Relaxed surfaces of CY3NS (P3m1)

Miller indices refer to the conventional cell with roughly a = 3.6 Å, c = 9.1 Å. A slab's termination, or an adsorbate's site, needn't be the most stable one. Unless it was free, the lattice is the bulk crystal's, which may come from another functional.

A (01-12) slab (5 C, 5 N, 5 S and 15 Y atoms), relaxed in r2SCAN with the first 6 atoms held:
30
Lattice="3.6341 0 0 0 11.1677 0 0 0 26.0789" pbc="T T F"
Y 0 0.063 12.849
C 1.817 1.745 12.972
N 1.817 5.424 13.001
Y 0 3.485 13.054
S 1.817 9.064 13.058
Y 0 6.951 13.23
S 1.817 5.482 7.661
Y 0 7.743 7.708
C 1.817 9.318 7.921
Y 0 11.161 7.965
N 1.817 1.869 8.099
Y 0 3.365 8.08
Y 1.817 9.451 10.278
N 0 3.685 10.401
S 0 7.278 10.429
C 0 11.126 10.421
Y 1.817 1.708 10.46
Y 1.817 5.178 10.58
Y 1.817 1.851 15.483
C 0 3.498 15.623
Y 1.817 5.239 15.62
N 0 7.203 15.603
S 0 10.857 15.672
Y 1.817 8.72 15.775
C 1.817 5.391 18
Y 0 3.677 18.065
Y 0 7.001 18.079
N 1.817 9.044 18.06
Y 0 10.511 18.281
S 1.817 1.489 18.491

A (11-20) slab (6 C, 6 N, 6 S and 18 Y atoms), relaxed in r2SCAN:
36
Lattice="6.2944 0 0 0 9.2249 0 0 0 24.3852" pbc="T T F"
S 2.066 5.868 7.37
Y 6.083 4.031 7.746
Y 4.383 7.942 7.663
C 0.077 0.022 7.883
Y 2.095 1.422 7.896
N 4.226 2.963 8.11
S 5.235 5.998 9.343
Y 1.133 7.789 9.3
C 3.212 9.13 9.276
N 1 2.975 9.355
Y 3.047 4.249 9.378
Y 5.246 1.378 9.471
Y 6.245 4.118 11.316
S 2.073 5.984 11.311
Y 4.231 7.862 11.299
Y 2.084 1.355 11.361
N 4.196 2.976 11.446
C 0.013 9.17 11.4
N 1.049 2.976 12.939
Y 5.231 1.355 13.024
C 3.16 9.17 12.985
Y 3.098 4.118 13.069
S 5.221 5.984 13.074
Y 1.084 7.862 13.086
Y 2.099 1.378 14.915
N 4.148 2.975 15.03
Y 6.194 4.249 15.007
S 2.088 5.998 15.042
Y 4.28 7.789 15.085
C 0.065 9.13 15.109
N 1.079 2.963 16.275
C 3.224 0.022 16.502
Y 5.242 1.422 16.489
Y 2.936 4.031 16.639
Y 1.236 7.942 16.722
S 5.213 5.868 17.015

A (01-13) slab (10 C, 10 N, 10 S and 30 Y atoms), relaxed in r2SCAN with the first 22 atoms held:
60
Lattice="7.2681 0 0 -1.817 13.2001 0 0 0 26.2971" pbc="T T F"
C 1.817 13.175 11.207
C 5.451 13.175 11.207
Y 0 11.503 11.418
Y 3.634 11.503 11.418
S 1.817 9.42 12.049
S 5.451 9.42 12.049
Y 0 7.382 12.634
Y 3.634 7.382 12.634
N 1.817 5.84 12.71
N 5.451 5.84 12.71
Y 0 3.949 13.144
Y 3.634 3.949 13.144
C 1.817 2.226 13.406
C 5.451 2.226 13.406
Y 0 0.554 13.617
Y 3.634 0.554 13.617
S 0 11.671 14.248
S 3.634 11.671 14.248
Y 1.817 9.633 14.833
Y 5.451 9.633 14.833
N 0 8.091 14.91
N 3.634 8.091 14.91
S 1.821 4.61 7.499
Y 0.096 2.765 8.324
Y 3.542 2.762 8.325
N 5.456 1.421 8.538
N 1.818 1.323 8.636
Y 1.812 12.685 8.827
Y 5.449 12.691 8.828
C 0.007 10.901 9.148
C 3.632 10.905 9.152
Y 1.817 9.31 9.265
Y 5.452 9.32 9.273
S -0.029 7.173 9.746
S 3.665 7.173 9.745
Y 1.818 5.17 10.276
N -0.026 3.632 10.48
N 3.663 3.63 10.48
Y 5.452 5.194 10.494
Y 5.451 1.734 10.94
Y 1.817 1.682 10.984
Y 1.817 6.167 15.32
Y 5.451 6.182 15.284
C 0.015 4.471 15.655
C 3.619 4.471 15.655
Y 1.817 2.77 15.782
Y 5.451 2.8 16.001
S 0.024 0.724 16.592
S 3.61 0.724 16.593
Y -0.001 11.87 16.887
Y 3.635 11.88 16.894
N 1.823 10.368 16.981
N 5.445 10.376 16.984
Y 0.004 8.432 17.387
Y 3.63 8.437 17.386
C 1.817 6.83 17.637
C 5.452 6.854 17.572
Y -0.079 5.231 17.999
Y 3.713 5.233 17.999
S 5.451 3.385 18.763

A (01-11) slab (10 C, 10 N, 10 S and 30 Y atoms), relaxed in r2SCAN with the first 26 atoms held:
60
Lattice="7.2681 0 0 -1.817 9.7469 0 0 0 30.1931" pbc="T T F"
Y 0 2.639 12.116
Y 3.634 2.639 12.116
N 1.817 4.521 12.582
N 5.451 4.521 12.582
Y 0 5.932 13.209
Y 3.634 5.932 13.209
S 1.817 8.014 13.607
S 5.451 8.014 13.607
Y 1.817 0.411 13.984
Y 5.451 0.411 13.984
C 0 1.999 14.551
C 3.634 1.999 14.551
Y 1.817 3.655 15.095
Y 5.451 3.655 15.095
N 0 5.538 15.561
N 3.634 5.538 15.561
Y 1.817 6.948 16.188
Y 5.451 6.948 16.188
S 0 9.031 16.586
S 3.634 9.031 16.586
Y 0 1.427 16.963
Y 3.634 1.427 16.963
C 1.817 3.015 17.53
C 5.451 3.015 17.53
Y 0 4.671 18.073
Y 3.634 4.671 18.073
S 1.818 6.247 7.467
Y 0.1 8.269 8.086
Y 3.533 8.271 8.086
C 5.453 9.632 8.699
C 1.815 9.688 8.748
Y 1.812 1.671 9.265
Y 5.454 1.682 9.263
N -0.021 3.381 9.872
N 3.655 3.388 9.871
Y 1.819 4.897 9.987
Y 5.45 4.812 10.282
S -0.026 6.961 10.525
S 3.66 6.962 10.524
Y 5.451 9.1 11.006
Y 1.817 9.126 11.057
C 1.819 0.94 11.615
C 5.448 0.944 11.624
N 1.818 6.596 18.583
N 5.45 6.598 18.592
Y 0.001 8.013 19.138
Y 3.632 7.991 19.071
S 0.016 0.379 19.695
S 3.617 0.378 19.697
Y 1.817 2.564 19.92
Y 5.451 2.523 20.201
C 0.003 4.183 20.396
C 3.632 4.179 20.399
Y 1.819 5.69 20.883
Y 5.451 5.705 20.878
N 3.636 7.586 21.381
N -0.002 7.677 21.468
Y 1.935 8.885 22.023
Y 5.333 8.89 22.023
S 5.449 0.955 22.933
